Relaxed point defects in Bi2Y2Sr9Se9 (C2/m)

Each is one defect in a periodic cell, named by the atoms that it adds and removes. Nearby atoms may have rearranged, and its site needn't be the most stable one. Unless it was free, the lattice is the bulk crystal's, which may come from another functional.

One Se vacancy (Bi12Se53Sr54Y12), relaxed in r2SCAN:
131
Lattice="-7.0498 -9.3969 0.0002 0 18.7938 0 -5.6381 0 -31.0113" pbc="T T T"
Sr -7.741 6.263 -30.373
Sr -7.741 12.531 -30.373
Sr -7.753 0 -30.347
Se -7.825 3.13 -30.174
Se -7.827 9.397 -30.191
Se -7.825 15.664 -30.174
Sr -12.065 -6.264 -28.923
Sr -12.069 0 -28.926
Sr -12.065 6.264 -28.923
Se -11.871 -3.133 -28.844
Se -11.871 3.133 -28.844
Se -11.882 9.397 -28.847
Y -9.182 -3.13 -27.479
Y -9.182 3.13 -27.479
Bi -9.179 6.263 -27.485
Y -9.178 9.397 -27.504
Bi -9.179 12.531 -27.485
Bi -9.21 0 -27.436
Se -6.504 9.397 -26.168
Sr -6.299 0 -26.053
Se -6.484 3.135 -26.132
Sr -6.286 6.273 -26.052
Sr -6.286 12.521 -26.052
Se -6.484 15.659 -26.132
Se -10.531 -3.131 -24.784
Se -10.531 3.131 -24.784
Se -10.553 9.397 -24.804
Sr -10.62 -6.257 -24.602
Sr -10.62 6.257 -24.602
Sr -10.64 0 -24.506
Sr -7.795 9.397 -23.39
Sr -7.734 -3.129 -23.327
Sr -7.734 3.129 -23.327
Se -7.799 0 -23.1
Se -7.824 6.258 -23.128
Se -7.824 12.536 -23.128
Sr -4.976 0 -21.869
Sr -5.019 6.289 -21.877
Sr -5.019 12.505 -21.877
Se -4.802 3.148 -21.784
Se -4.802 15.646 -21.784
Bi -9.127 9.397 -20.454
Y -9.138 -6.256 -20.444
Bi -9.178 -3.112 -20.448
Y -9.022 0 -20.369
Bi -9.178 3.112 -20.448
Y -9.138 6.256 -20.444
Se -6.484 6.27 -19.078
Se -6.484 12.524 -19.078
Sr -6.259 -3.143 -19
Se -6.433 0 -19.042
Sr -6.259 3.143 -19
Sr -6.206 9.397 -19.034
Se -3.44 3.135 -17.698
Se -3.418 9.397 -17.675
Se -3.44 15.659 -17.698
Sr -3.526 0 -17.566
Sr -3.552 6.267 -17.562
Sr -3.552 12.527 -17.562
Sr -7.748 -6.267 -16.219
Se -7.709 -3.134 -16.186
Sr -7.737 0 -16.194
Se -7.709 3.134 -16.186
Sr -7.748 6.267 -16.219
Se -7.689 9.397 -16.203
Se -4.938 0 -14.828
Sr -4.911 3.132 -14.796
Se -4.952 6.264 -14.828
Sr -4.906 9.397 -14.794
Se -4.952 12.53 -14.828
Sr -4.911 15.661 -14.796
Sr -9.1 9.397 -13.451
Sr -9.109 -3.134 -13.445
Sr -9.109 3.134 -13.445
Se -9.222 -6.265 -13.322
Se -9.219 0 -13.313
Se -9.222 6.265 -13.322
Sr -6.406 0 -12.012
Sr -6.411 6.264 -12.014
Sr -6.411 12.53 -12.014
Se -6.189 -3.132 -11.946
Se -6.189 3.132 -11.946
Se -6.187 9.397 -11.946
Bi -3.51 0 -10.575
Y -3.537 3.132 -10.574
Bi -3.515 6.264 -10.572
Y -3.536 9.397 -10.572
Bi -3.515 12.53 -10.572
Y -3.537 15.662 -10.574
Se -7.882 -6.265 -9.225
Se -7.881 0 -9.224
Se -7.882 6.265 -9.225
Sr -7.679 -3.132 -9.149
Sr -7.679 3.132 -9.149
Sr -7.677 9.397 -9.148
Se -4.877 -3.132 -7.889
Se -4.877 3.132 -7.889
Se -4.876 9.397 -7.887
Sr -4.958 0 -7.689
Sr -4.96 6.265 -7.687
Sr -4.96 12.529 -7.687
Sr -2.089 3.132 -6.415
Sr -2.088 9.397 -6.415
Sr -2.089 15.662 -6.415
Se -2.173 0 -6.218
Se -2.173 6.264 -6.22
Se -2.173 12.529 -6.22
Sr -6.42 -3.132 -4.96
Sr -6.42 3.132 -4.96
Sr -6.423 9.397 -4.955
Se -6.225 -6.265 -4.882
Se -6.223 0 -4.883
Se -6.225 6.265 -4.882
Bi -3.533 -3.132 -3.528
Y -3.531 0 -3.523
Bi -3.533 3.132 -3.528
Y -3.532 6.265 -3.526
Bi -3.534 9.397 -3.529
Y -3.532 12.529 -3.526
Se -0.848 0 -2.159
Se -0.841 6.264 -2.17
Se -0.841 12.53 -2.17
Sr -0.649 3.131 -2.086
Sr -0.648 9.397 -2.09
Sr -0.649 15.663 -2.086
Se -4.89 -6.264 -0.834
Se -4.891 0 -0.831
Se -4.89 6.264 -0.834
Sr -4.972 -3.133 -0.638
Sr -4.972 3.133 -0.638
Sr -4.978 9.397 -0.641
